Relaxed structures: Fm-3m Au(111) on P63/mmc MoSe2(0001)

4 cells of Au(111) on 3 of MoSe2(0001), with [1-10] along [1-100]; the film is strained by −1.4% and −1.4% in the plane and +2.0% along its normal. The learned potential PET-MAD placed the film on the substrate, for up to three pairs of terminations. DFT then relaxed up to 6 Å on each side of the interface, with the rest of the substrate held and the rest of the film rigid, and the same atoms of each slab alone.

The strained slab of Fm-3m Au(111) alone (Au20), relaxed in r2SCAN+rVV10:
20
Lattice="0 5.733 0 -4.9649 -2.8665 0 0 0 23.04" pbc="T T F"
Au -4.911 -1.008 6.711
Au -2.428 0.425 6.712
Au -4.911 1.858 6.712
Au -2.428 3.292 6.712
Au -4.068 0.455 9.136
Au -1.585 1.888 9.136
Au -4.067 3.321 9.136
Au -1.585 4.754 9.136
Au -3.228 -0.955 11.523
Au -0.745 0.478 11.523
Au -3.228 1.912 11.523
Au -0.745 3.345 11.523
Au -4.883 -0.958 13.946
Au -2.4 0.476 13.946
Au -4.883 1.909 13.946
Au -2.4 3.342 13.946
Au -4.054 0.48 16.431
Au -1.572 1.913 16.431
Au -4.054 3.346 16.431
Au -1.572 4.78 16.431
